Relaxed structures: amorphous Fe69P20Ta11

A learned potential made each cell by melting and quenching, and DFT then relaxed it at 0 K.

A cell of the glass, with its volume free (Fe67P19Ta11), relaxed in r2SCAN:
97
Lattice="10.6461 0 0 0 10.6461 0 0 0 10.6461" pbc="T T T"
Fe 6.212 1.438 0.005
Fe 0.596 0.73 0.078
Ta 5.415 8.678 0.239
Ta 8.699 0.575 0.28
Fe 9.277 6.776 0.288
Fe 3.43 10.593 0.323
Fe 6.063 3.919 0.648
Fe 10.164 2.842 0.835
Ta 1.504 4.988 0.949
Fe 7.979 8.674 0.857
Fe 2.052 2.15 1.226
P 3.804 3.783 1.178
Fe 2.644 8.085 1.172
Fe 6.834 6.338 1.35
Fe 4.32 5.955 1.395
Fe 10.352 9.068 1.356
P 6.477 10.599 1.715
Fe 9.35 4.917 1.86
P 0.19 6.845 1.944
Fe 7.607 2.341 2.113
Fe 1.766 10.253 2.082
Ta 4.721 1.772 2.37
Fe 10.281 1.04 2.495
Fe 4.153 9.834 2.591
P 0.647 3.247 2.767
Fe 8.468 10.02 2.84
P 4.155 7.594 2.861
Fe 6.375 8.602 2.857
Fe 5.309 4.251 3.029
Fe 8.577 7.211 3.02
Fe 2.763 3.968 3.062
P 7.5 4.796 3.233
Fe 2.333 1.457 3.53
Fe 1.658 7.698 3.474
P 0.063 9.556 3.589
Fe 6.051 6.463 3.743
Fe 0.536 5.516 3.755
Fe 9.373 3.618 3.975
Fe 6.446 0.244 4.111
P 8.545 1.434 4.168
Fe 6.712 2.807 4.358
Ta 3.477 5.76 4.611
Fe 4.119 0.368 4.691
Fe 0.238 1.2 4.824
Fe 3.97 2.968 4.875
Fe 1.854 9.839 4.856
Fe 4.513 8.461 4.961
Ta 1.313 3.484 5.246
Fe 7.279 8.513 5.186
Fe 9.178 10.166 5.194
Fe 8.047 6.227 5.415
Ta 10.299 7.823 5.449
P 9.933 5.065 5.826
P 2.369 7.879 5.789
P 5.723 6.775 5.902
Fe 5.532 4.489 5.96
Fe 2.478 1.206 6.086
P 5.453 10.03 6.226
Fe 9.407 2.398 6.291
Fe 1.354 5.966 6.298
Fe 5.234 1.696 6.412
P 7.109 2.865 6.608
Fe 7.424 0.105 6.793
Fe 3.266 9.646 7.043
Fe 0.309 10.455 7.041
Fe 3.019 4.235 7.09
Fe 8.562 8.634 7.341
P 1.075 2.041 7.449
Fe 0.253 4.075 7.63
Ta 3.868 6.572 7.589
Fe 6.9 6.195 7.675
Fe 1.182 8.235 7.809
Fe 3.48 2.181 8.008
Fe 8.453 4.106 7.973
Fe 5.792 8.427 7.961
Ta 9.745 6.469 8.094
P 9.101 0.119 8.359
Fe 7.536 1.709 8.55
Ta 5.753 3.659 8.603
Ta 5.038 0.292 8.693
Fe 2.116 0.329 8.777
Fe 1.618 5.601 8.762
Fe 10.005 2.137 9.014
Fe 3.386 8.646 9.237
P 7.647 7.57 9.432
Fe 7.245 9.804 9.365
Fe 9.889 8.976 9.498
Fe 1.606 3.07 9.583
Fe 3.643 4.48 9.683
Fe 5.487 6.266 9.731
Fe 10.118 4.616 9.899
Fe 7.684 5.27 9.911
P 3.166 6.594 10.17
Fe 3.968 2.149 10.304
P 8.087 3.066 10.336
Fe 0.85 7.222 10.258
P 1.466 9.395 10.303

A cell of the glass, with its volume free (Fe71P21Ta11), relaxed in r2SCAN:
103
Lattice="10.8947 0 0 0 10.8947 0 0 0 10.8947" pbc="T T T"
Fe 0.314 8.514 0.204
Fe 2.911 1.764 0.548
Fe 7.786 3.565 0.529
P 4.479 8.127 0.677
Fe 10.046 10.734 0.79
P 3.067 4.332 0.87
Fe 0.885 4.505 0.9
P 7.442 5.964 0.895
Fe 2.397 6.731 0.939
Fe 6.323 9.704 0.875
Fe 8.822 7.877 1.081
Fe 7.815 1.125 1.276
Fe 4.808 5.796 1.355
Fe 5.041 1.009 1.531
Ta 10.042 2.582 1.474
Fe 9.402 5.108 1.487
Fe 2.175 9.299 1.827
P 8.307 9.96 1.912
Fe 0.889 0.684 1.998
Fe 0.279 6.729 2.135
P 6.402 2.57 2.279
Fe 6.277 7.517 2.359
Fe 6.699 4.726 2.527
P 3.073 0.552 2.614
Fe 4.297 3.516 2.625
Fe 4.674 9.775 2.563
Fe 1.903 2.911 2.672
Fe 3.862 7.558 2.918
Fe 2.421 5.435 3.092
Ta 10.462 9.046 3.08
Fe 10.841 4.565 3.45
Fe 6.644 0.485 3.521
Fe 9.338 0.595 3.452
Ta 8.693 6.453 3.476
Ta 8.496 3.235 3.726
P 1.801 7.97 3.682
Fe 7.672 8.92 3.723
P 0.003 2.333 3.827
Fe 5.163 5.753 3.933
Ta 1.24 0.35 4.439
Fe 3.608 1.688 4.514
Fe 5.759 2.9 4.565
Fe 0.35 6.599 4.599
P 5.661 9.472 4.583
P 3.595 4.216 4.686
Fe 3.355 9.513 4.765
P 7.232 5.083 4.993
P 7.884 1.322 5.295
P 9.938 10.116 5.268
Ta 3.264 6.819 5.48
Fe 6.384 7.378 5.461
Fe 9.249 7.946 5.472
Fe 1.434 4.526 5.574
Fe 1.077 8.908 5.717
Fe 9.591 5.168 5.843
Fe 5.39 0.631 5.887
Fe 10.321 2.64 6.002
Fe 7.519 10.032 6.015
Fe 5.273 4.945 6.23
Fe 7.746 3.265 6.26
Fe 3.573 3.016 6.548
Fe 2.868 0.181 6.565
Fe 4.919 9.178 6.747
Fe 0.306 0.264 6.939
P 1.593 2.209 6.939
P 5.792 2.712 7.013
Ta 0.575 6.862 7.108
P 9.006 6.874 7.424
Fe 9.619 9.338 7.422
Fe 2.894 5.354 7.583
Fe 7.275 5.445 7.585
Fe 8.585 0.927 7.668
Fe 0.397 4.442 7.787
Fe 5.232 6.779 7.809
Fe 7.252 8.246 7.788
P 9.094 3.611 7.938
Fe 3.027 7.75 7.894
P 6.548 10.51 8.109
Fe 10.809 2.187 8.445
Fe 1.096 9.189 8.414
P 3.354 9.907 8.447
Fe 4.86 4.172 8.461
Ta 4.558 1.276 8.576
Fe 1.982 0.8 8.931
Fe 7.103 3.015 8.938
Fe 9.804 7.836 9.284
Fe 10.486 10.778 9.278
Ta 2.378 3.489 9.389
Fe 5.188 8.972 9.361
Fe 1.397 6.359 9.489
Fe 6.486 5.188 9.855
Fe 4.021 6.129 9.864
Ta 8.215 9.817 9.94
Fe 8.986 1.745 10.042
Fe 10.196 4.139 10.003
Fe 6.456 0.879 10.216
Fe 2.621 8.49 10.207
Fe 6.668 7.546 10.419
Fe 0.632 1.863 10.661
Ta 5.138 3.235 10.877
P 10.467 6.335 10.876
P 1.365 10.545 10.851
Fe 3.957 10.501 10.876

A cell of the glass, with its volume free (Fe67P19Ta11), relaxed in r2SCAN:
97
Lattice="10.6442 0 0 0 10.6442 0 0 0 10.6442" pbc="T T T"
Fe 0.951 7.357 0.018
P 1.476 2.362 0.09
Fe 6.56 6.488 0.191
P 7.216 8.851 0.239
Ta 9.827 3.36 0.262
Ta 2.306 4.929 0.374
P 3.746 9.685 0.402
Fe 5.362 2.307 0.64
Fe 5.938 10.57 0.741
Fe 8.786 7.505 0.95
Fe 0.034 0.81 1.074
P 8.29 5.202 1.123
Fe 3.107 1.131 1.24
Fe 5.199 8.072 1.265
Fe 1.646 9.602 1.34
Fe 7.885 1.785 1.497
Fe 2.769 7.475 1.583
Fe 4.657 5.774 1.734
Fe 8.755 10.015 1.777
Fe 6.489 4.039 1.948
Fe 3.809 3.496 2.01
Ta 10.619 5.764 2.04
P 10.589 8.302 1.988
Ta 1.256 3.094 2.524
Fe 6.823 8.777 2.744
P 6.561 0.336 2.786
P 1.675 0.62 3.004
Fe 8.972 3.833 2.992
Ta 4.08 9.786 2.954
Fe 2.619 5.463 3.061
Ta 7.107 6.256 3.172
Fe 9.839 1.616 3.286
P 5.385 2.754 3.407
Fe 0.054 9.981 3.53
Fe 4.465 7.243 3.574
Fe 3.501 1.54 3.85
Ta 1.683 7.819 3.948
Fe 9.213 7.907 3.886
Fe 7.491 2.073 3.954
Fe 4.91 4.859 4.101
Fe 8.423 10.222 4.212
Fe 0.688 4.826 4.339
P 9.212 5.651 4.449
Fe 2.898 3.625 4.655
P 6.545 8.128 4.881
Fe 6.163 10.396 4.945
Fe 7.13 4.328 5.033
Fe 1.02 1.964 5.05
Fe 2.161 10.298 5.089
Fe 5.305 2.315 5.543
Fe 9.465 3.518 5.505
Fe 3.931 8.529 5.469
P 4.226 0.33 5.734
Fe 2.866 6.109 5.675
Fe 5.364 6.366 5.926
Ta 10.396 9.117 5.931
Fe 9.356 1.06 5.987
Fe 0.205 6.412 6.08
P 7.383 2.21 6.171
P 4.424 4.18 6.288
Fe 7.979 9.196 6.375
Fe 1.464 4.298 6.529
Ta 8.11 6.639 6.472
Fe 1.903 8.209 6.825
Fe 1.086 0.428 7.047
Fe 5.833 8.48 7.048
Ta 3.072 2.1 7.127
P 0.194 2.51 7.183
Ta 6.451 0.331 7.581
Fe 3.49 9.95 7.622
P 7.557 4.58 7.825
Fe 9.939 4.683 7.822
P 3.898 7.402 7.759
Fe 9.229 10.2 8.07
Fe 8.536 2.448 8.189
Fe 5.479 3.114 8.289
Fe 3.695 4.934 8.268
Fe 1.724 6.257 8.288
Fe 10.152 7.468 8.399
P 0.759 9.453 8.429
Fe 6.004 6.233 8.472
Fe 7.762 8.307 8.743
Fe 1.349 3.595 8.861
Fe 10.551 1.333 9.121
Fe 4.531 0.649 9.415
Fe 8.537 5.905 9.444
Fe 2.545 8.621 9.426
Fe 5.305 8.753 9.377
Fe 2.121 0.434 9.623
P 6.729 1.621 9.709
Fe 3.51 2.778 9.761
P 0.156 5.432 9.831
Fe 8.45 0.359 10.144
Fe 7.273 3.848 10.057
Fe 3.922 6.761 10.078
Fe 4.989 4.575 10.39
Fe 10.215 9.349 10.365

A cell of the glass, with its volume free (Fe71P21Ta11), relaxed in r2SCAN:
103
Lattice="10.8332 0 0 0 10.8332 0 0 0 10.8332" pbc="T T T"
Fe 9.066 2.829 0.101
Fe 0.841 2 0.191
Fe 9.445 0.268 0.254
P 2.93 0.658 0.308
Fe 3.795 7.097 0.35
Fe 0.154 4.274 0.351
Fe 3.061 3.157 0.537
Fe 8.416 5.429 0.546
P 8.206 8.939 0.553
Fe 5.31 5.181 0.766
Fe 6.449 10.423 0.948
Fe 6.474 7.359 0.975
Fe 10.437 8.458 1.022
P 4.688 8.958 1.289
Fe 4.726 1.507 1.361
Fe 6.897 3.447 1.54
P 7.901 1.313 1.588
P 10.354 6.139 1.758
Fe 2.257 9.079 1.762
P 3.34 5.162 1.947
Fe 1.706 6.736 1.979
Fe 1.964 1.053 2.243
Fe 10.292 1.867 2.189
P 0.241 10.418 2.251
Fe 9.183 4.278 2.466
Fe 8.748 10.13 2.566
Ta 1.403 3.687 2.673
Fe 6.842 5.685 2.717
Fe 8.678 7.322 2.856
Fe 6.66 8.875 2.942
Fe 4.854 3.681 2.976
Fe 4.125 10.197 3.035
Fe 6.048 0.707 3.085
Ta 4.595 7.146 3.065
Fe 10.819 8.425 3.439
P 3.732 1.649 3.538
Fe 8.2 1.828 3.63
Fe 0.268 5.799 3.916
P 7.324 3.742 4.02
Fe 2.301 7.911 4.088
Fe 1.839 10.327 4.114
Fe 2.947 5.545 4.265
P 7.556 10.676 4.47
Ta 9.977 3.276 4.644
Ta 10.253 0.288 4.66
Fe 8.482 5.625 4.67
Fe 1.497 1.892 4.752
Fe 6.645 7.437 4.956
Ta 5.553 5.114 5.12
Fe 8.698 8.75 5.107
Fe 5.143 9.431 5.095
Fe 3.564 3.254 5.162
P 1.424 4.222 5.264
Ta 5.927 1.974 5.364
P 10.11 7.051 5.421
Fe 3.602 0.467 5.492
Fe 0.399 8.986 5.826
Fe 4.096 7.254 5.926
P 2.614 9.138 5.987
Fe 8.376 1.46 6.146
Fe 1.6 6.819 6.282
Fe 10.49 5.071 6.601
Fe 7.261 10.317 6.577
Fe 1.449 0.377 6.734
Fe 10.447 2.137 6.823
Ta 8.002 3.873 6.786
Fe 3.252 5.075 6.871
Fe 8.034 6.517 6.856
P 5.306 0.169 7.162
P 5.291 3.734 7.221
Fe 9.866 10.407 7.247
Fe 1.695 3.091 7.265
Fe 3.767 1.964 7.393
Fe 5.771 5.906 7.523
Ta 5.855 8.373 7.555
P 8.396 8.726 7.557
Fe 10.315 7.459 7.764
Fe 3.609 9.8 7.821
Fe 6.327 1.918 8.112
Fe 1.241 9.221 8.326
Fe 1.23 5.582 8.52
Fe 3.396 7.139 8.543
Fe 8.613 1.823 8.615
P 9.266 5.454 8.574
Fe 10.327 3.549 8.892
Fe 2.299 0.912 9.007
Fe 10.76 0.895 8.983
Fe 4.04 4.706 9.228
Ta 7.395 10.395 9.221
Ta 7.018 4.307 9.43
P 1.803 3.463 9.483
Ta 7.866 7.293 9.502
Fe 9.87 9.182 9.493
Fe 4.77 0.474 9.577
P 5.503 6.562 9.675
Fe 5.425 8.84 9.967
Fe 3.146 9.422 10.136
Fe 10.567 6.622 10.187
Fe 6.939 1.679 10.493
P 1.634 7.798 10.487
P 5.217 3.053 10.594
Fe 2.258 5.424 10.723
Fe 0.959 10.286 10.782
